Relaxed structures: R-3m RbErO2(10-14) on Cmcm Ta3N5(001)

3 cells of RbErO2(10-14) on 4 of Ta3N5(001), with [20-2-1] along [100]; the film is strained by +2.2% and −0.3% in the plane and −0.5% along its normal. The learned potential PET-MAD placed the film on the substrate, for up to three pairs of terminations. DFT then relaxed up to 6 Å on each side of the interface, with the rest of the substrate held and the rest of the film rigid, and the same atoms of each slab alone.

The interface (24 Er, 100 N, 48 O, 24 Rb and 60 Ta atoms), relaxed in r2SCAN+rVV10:
256
Lattice="-7.7481 0 0 0 -10.2404 0 0 0 60.48" pbc="T T F"
N -5.814 -8.221 7.796
N -1.94 -8.221 7.796
N -3.877 -3.101 7.796
N -0.003 -3.101 7.796
Ta -3.877 -8.779 8.062
Ta -0.003 -8.779 8.062
Ta -5.814 -3.659 8.062
Ta -1.94 -3.659 8.062
N -5.813 -5.424 8.519
N -1.939 -5.424 8.519
N -3.876 -0.303 8.519
N -0.002 -0.303 8.519
Ta -5.812 -7 9.622
Ta -1.938 -7 9.622
Ta -3.875 -1.879 9.622
Ta -0.001 -1.879 9.622
N -3.875 -7.733 9.731
N -0.001 -7.733 9.731
N -5.812 -2.613 9.731
N -1.938 -2.613 9.731
N -5.809 -5.583 11.13
N -1.935 -5.583 11.13
N -7.746 -0.463 11.13
N -3.873 -0.463 11.13
N -5.812 -8.254 11.533
N -1.938 -8.254 11.533
N -3.875 -3.133 11.533
N -0.001 -3.133 11.533
Ta -7.745 -8.86 11.731
Ta -3.872 -8.86 11.731
Ta -5.809 -3.74 11.731
Ta -1.935 -3.74 11.731
Ta -5.811 -6.489 12.943
Ta -1.937 -6.489 12.943
Ta -3.874 -1.369 12.943
Ta 0 -1.369 12.943
N -3.874 -7.083 13.083
N 0 -7.083 13.083
N -5.811 -1.963 13.083
N -1.937 -1.963 13.083
N -3.874 -9.759 13.551
N 0 -9.759 13.551
N -5.811 -4.639 13.551
N -1.937 -4.639 13.551
Ta -3.874 -8.224 14.895
Ta 0 -8.224 14.895
N -5.811 -7.547 14.895
N -1.937 -7.547 14.895
Ta -5.811 -3.104 14.895
Ta -1.937 -3.104 14.895
N -3.874 -2.426 14.895
N 0 -2.426 14.895
N -3.874 -9.759 16.239
N 0 -9.759 16.239
N -5.811 -4.639 16.239
N -1.937 -4.639 16.239
N -3.874 -7.083 16.706
N 0 -7.083 16.706
N -5.811 -1.963 16.706
N -1.937 -1.963 16.706
Ta -5.811 -6.489 16.846
Ta -1.937 -6.489 16.846
Ta -3.874 -1.369 16.846
Ta 0 -1.369 16.846
Ta -3.874 -8.872 18.079
Ta 0 -8.872 18.079
Ta -5.811 -3.752 18.079
Ta -1.937 -3.752 18.079
N -5.811 -8.278 18.219
N -1.937 -8.278 18.219
N -3.874 -3.158 18.219
N 0 -3.158 18.219
N -5.811 -5.602 18.687
N -1.937 -5.602 18.687
N -3.874 -0.482 18.687
N 0 -0.482 18.687
N -3.874 -7.814 20.031
N 0 -7.814 20.031
Ta -5.811 -7.136 20.031
Ta -1.937 -7.136 20.031
N -5.811 -2.694 20.031
N -1.937 -2.694 20.031
Ta -3.874 -2.016 20.031
Ta 0 -2.016 20.031
N -5.811 -5.602 21.375
N -1.937 -5.602 21.375
N -3.874 -0.482 21.375
N 0 -0.482 21.375
N -5.811 -8.278 21.842
N -1.937 -8.278 21.842
N -3.874 -3.158 21.842
N 0 -3.158 21.842
Ta -3.874 -8.872 21.982
Ta 0 -8.872 21.982
Ta -5.811 -3.752 21.982
Ta -1.937 -3.752 21.982
Ta -5.811 -6.489 23.215
Ta -1.937 -6.489 23.215
Ta -3.874 -1.369 23.215
Ta 0 -1.369 23.215
N -3.874 -7.083 23.355
N 0 -7.083 23.355
N -5.811 -1.963 23.355
N -1.937 -1.963 23.355
N -3.874 -9.759 23.823
N 0 -9.759 23.823
N -5.811 -4.639 23.823
N -1.937 -4.639 23.823
Ta -3.874 -8.224 25.167
Ta 0 -8.224 25.167
N -5.811 -7.547 25.167
N -1.937 -7.547 25.167
Ta -5.811 -3.104 25.167
Ta -1.937 -3.104 25.167
N -3.874 -2.426 25.167
N 0 -2.426 25.167
N -3.874 -9.759 26.511
N 0 -9.759 26.511
N -5.811 -4.639 26.511
N -1.937 -4.639 26.511
N -3.874 -7.083 26.978
N 0 -7.083 26.978
N -5.811 -1.963 26.978
N -1.937 -1.963 26.978
Ta -5.811 -6.489 27.118
Ta -1.937 -6.489 27.118
Ta -3.874 -1.369 27.118
Ta 0 -1.369 27.118
Ta -0.01 -8.914 28.331
Ta -3.905 -8.779 28.25
Ta -1.896 -3.704 28.345
N -5.857 -8.299 28.412
N -1.941 -8.284 28.393
Ta -5.803 -3.759 28.383
N -7.717 -3.159 28.482
N -3.84 -3.056 28.528
N -1.988 -5.575 28.933
N -5.812 -5.613 28.975
N -0.001 -0.516 28.999
N -3.928 -0.329 29.223
N -3.927 -7.595 30.034
N -0.073 -7.843 30.194
Ta -2.019 -7.096 30.194
Ta -5.862 -7.223 30.356
N -5.787 -2.914 30.404
N -1.804 -2.874 30.415
Ta -7.675 -2.043 30.529
Ta -3.805 -2.376 30.622
Ta -4.032 -9.639 31.054
N -2.273 -8.875 31.607
N -5.724 -8.822 31.643
N -1.545 -5.968 31.726
Ta -0.332 -9.031 31.786
N -7.728 -0.629 31.849
N -6.048 -6.017 31.933
N -3.762 -3.882 32.004
N -3.9 -1.048 31.991
Ta -5.77 -4.194 32.148
Ta -1.694 -4.19 32.146
N -7.594 -3.345 32.22
Rb -3.522 -6.663 33.513
O -0.404 -8.256 33.591
Er -6.905 -6.537 34.146
O -1.52 -4.319 34.094
O -5.868 -4.438 34.167
Rb -3.241 -9.79 34.267
Rb -3.602 -2.618 34.45
Er -7.544 -2.812 34.537
Er -7.059 -9.933 34.577
O -0.971 -1.063 34.714
O -5.612 -8.084 34.777
O -5.857 -1.385 34.849
O -7.117 -6.318 36.399
O -7.127 -9.725 36.768
Rb -1.846 -8.065 36.81
Rb -1.929 -4.71 36.789
O -7.218 -3.059 36.772
Er -5.625 -8.062 36.96
Er -5.704 -4.66 37.021
Er -5.704 -1.275 37.039
Rb -1.874 -1.265 37.106
O -4.189 -9.803 37.244
O -4.201 -6.336 37.255
O -4.248 -2.985 37.257
O -5.638 -8.103 39.256
O -5.638 -4.69 39.256
O -5.638 -1.276 39.256
Er -4.114 -9.771 39.501
Rb -0.238 -9.769 39.502
Er -4.114 -6.357 39.501
Rb -0.238 -6.355 39.502
Er -4.114 -2.944 39.501
Rb -0.238 -2.942 39.502
O -2.591 -8.023 39.748
O -2.591 -4.609 39.748
O -2.591 -1.196 39.748
O -4.057 -9.81 41.774
O -4.057 -6.396 41.774
O -4.057 -2.983 41.774
Rb -6.405 -8.062 42.02
Er -2.532 -8.064 42.018
Er -2.532 -4.651 42.018
Rb -6.405 -4.649 42.02
Rb -6.405 -1.235 42.02
Er -2.532 -1.237 42.018
O -1.009 -9.729 42.265
O -1.009 -6.316 42.265
O -1.009 -2.902 42.265
O -2.475 -8.103 44.291
O -2.475 -4.69 44.291
O -2.475 -1.276 44.291
Rb -4.823 -9.769 44.537
Er -0.95 -9.771 44.535
Rb -4.823 -6.355 44.537
Er -0.95 -6.357 44.535
Rb -4.823 -2.942 44.537
Er -0.95 -2.944 44.535
O -7.176 -8.023 44.782
O -7.176 -4.609 44.782
O -7.176 -1.196 44.782
O -0.893 -9.81 46.808
O -0.893 -6.396 46.808
O -0.893 -2.983 46.808
Er -7.117 -8.064 47.052
Rb -3.241 -8.062 47.054
Er -7.117 -4.651 47.052
Rb -3.241 -4.649 47.054
Er -7.117 -1.237 47.052
Rb -3.241 -1.235 47.054
O -5.594 -9.729 47.299
O -5.594 -6.316 47.299
O -5.594 -2.902 47.299
O -7.028 -8.043 49.37
O -7.028 -4.63 49.37
O -7.028 -1.216 49.37
Er -5.543 -9.751 49.633
Rb -1.554 -9.754 49.629
Er -5.543 -6.337 49.633
Rb -1.554 -6.34 49.629
Er -5.543 -2.924 49.633
Rb -1.554 -2.927 49.629
O -3.989 -8.043 49.824
O -3.989 -4.629 49.824
O -3.989 -1.216 49.824
O -5.368 -9.751 51.913
O -5.368 -6.337 51.913
O -5.368 -2.924 51.913
Er -3.784 -8.043 52.007
Er -3.784 -4.629 52.007
Er -3.784 -1.216 52.007
O -2.377 -9.75 52.259
O -2.377 -6.337 52.259
O -2.377 -2.923 52.259
Rb -7.692 -8.044 52.527
Rb -7.692 -4.63 52.527
Rb -7.692 -1.217 52.527

The strained slab of R-3m RbErO2(10-14) alone (24 Er, 48 O and 24 Rb atoms), relaxed in r2SCAN+rVV10:
96
Lattice="-7.7481 0 0 0 -10.2404 0 0 0 32" pbc="T T F"
Rb -3.448 -9.801 6.9
Rb -3.443 -6.387 6.893
Rb -3.448 -2.973 6.898
O -0.958 -8.093 7.126
O -0.958 -4.681 7.125
O -0.958 -1.267 7.126
Er -7.327 -9.8 7.38
Er -7.326 -6.387 7.38
Er -7.327 -2.973 7.38
O -5.777 -8.094 7.457
O -5.777 -4.68 7.456
O -5.777 -1.267 7.457
O -7.13 -9.8 9.512
O -7.13 -6.387 9.512
O -7.13 -2.974 9.512
Er -5.598 -8.093 9.709
Rb -1.832 -8.091 9.717
Er -5.598 -4.68 9.709
Rb -1.832 -4.678 9.717
Er -5.598 -1.266 9.71
Rb -1.832 -1.264 9.717
O -4.135 -9.799 9.948
O -4.135 -6.386 9.948
O -4.135 -2.972 9.948
O -5.559 -8.114 11.987
O -5.559 -4.701 11.987
O -5.559 -1.288 11.987
Er -4.035 -9.782 12.232
Rb -0.159 -9.78 12.233
Er -4.035 -6.369 12.232
Rb -0.159 -6.367 12.233
Er -4.035 -2.955 12.232
Rb -0.159 -2.953 12.233
O -2.512 -8.034 12.479
O -2.512 -4.62 12.479
O -2.512 -1.207 12.479
O -3.977 -9.821 14.504
O -3.977 -6.408 14.504
O -3.977 -2.994 14.504
Rb -6.326 -8.073 14.75
Er -2.453 -8.076 14.749
Rb -6.326 -4.66 14.75
Er -2.453 -4.662 14.749
Rb -6.326 -1.246 14.75
Er -2.453 -1.249 14.749
O -0.93 -9.741 14.996
O -0.93 -6.327 14.996
O -0.93 -2.914 14.996
O -2.396 -8.114 17.021
O -2.396 -4.701 17.021
O -2.396 -1.288 17.021
Rb -4.744 -9.78 17.267
Er -0.871 -9.782 17.266
Rb -4.744 -6.367 17.267
Er -0.871 -6.369 17.266
Rb -4.744 -2.953 17.267
Er -0.871 -2.955 17.266
O -7.097 -8.034 17.513
O -7.097 -4.62 17.513
O -7.097 -1.207 17.513
O -0.814 -9.821 19.538
O -0.814 -6.408 19.538
O -0.814 -2.994 19.538
Er -7.037 -8.076 19.783
Rb -3.162 -8.073 19.784
Er -7.037 -4.662 19.783
Rb -3.162 -4.66 19.784
Er -7.037 -1.249 19.783
Rb -3.162 -1.246 19.784
O -5.515 -9.741 20.03
O -5.515 -6.327 20.03
O -5.515 -2.914 20.03
O -6.949 -8.055 22.1
O -6.949 -4.641 22.1
O -6.949 -1.228 22.1
Er -5.464 -9.762 22.364
Rb -1.474 -9.765 22.359
Rb -1.474 -6.352 22.359
Er -5.464 -6.349 22.364
Er -5.464 -2.935 22.364
Rb -1.474 -2.938 22.359
O -3.91 -8.054 22.554
O -3.91 -4.641 22.554
O -3.91 -1.227 22.554
O -5.288 -9.762 24.643
O -5.288 -6.349 24.643
O -5.288 -2.935 24.643
Er -3.705 -8.054 24.737
Er -3.705 -4.64 24.737
Er -3.705 -1.227 24.737
O -2.298 -9.761 24.989
O -2.298 -6.348 24.989
O -2.298 -2.934 24.989
Rb -7.613 -8.055 25.257
Rb -7.613 -4.642 25.257
Rb -7.613 -1.228 25.257
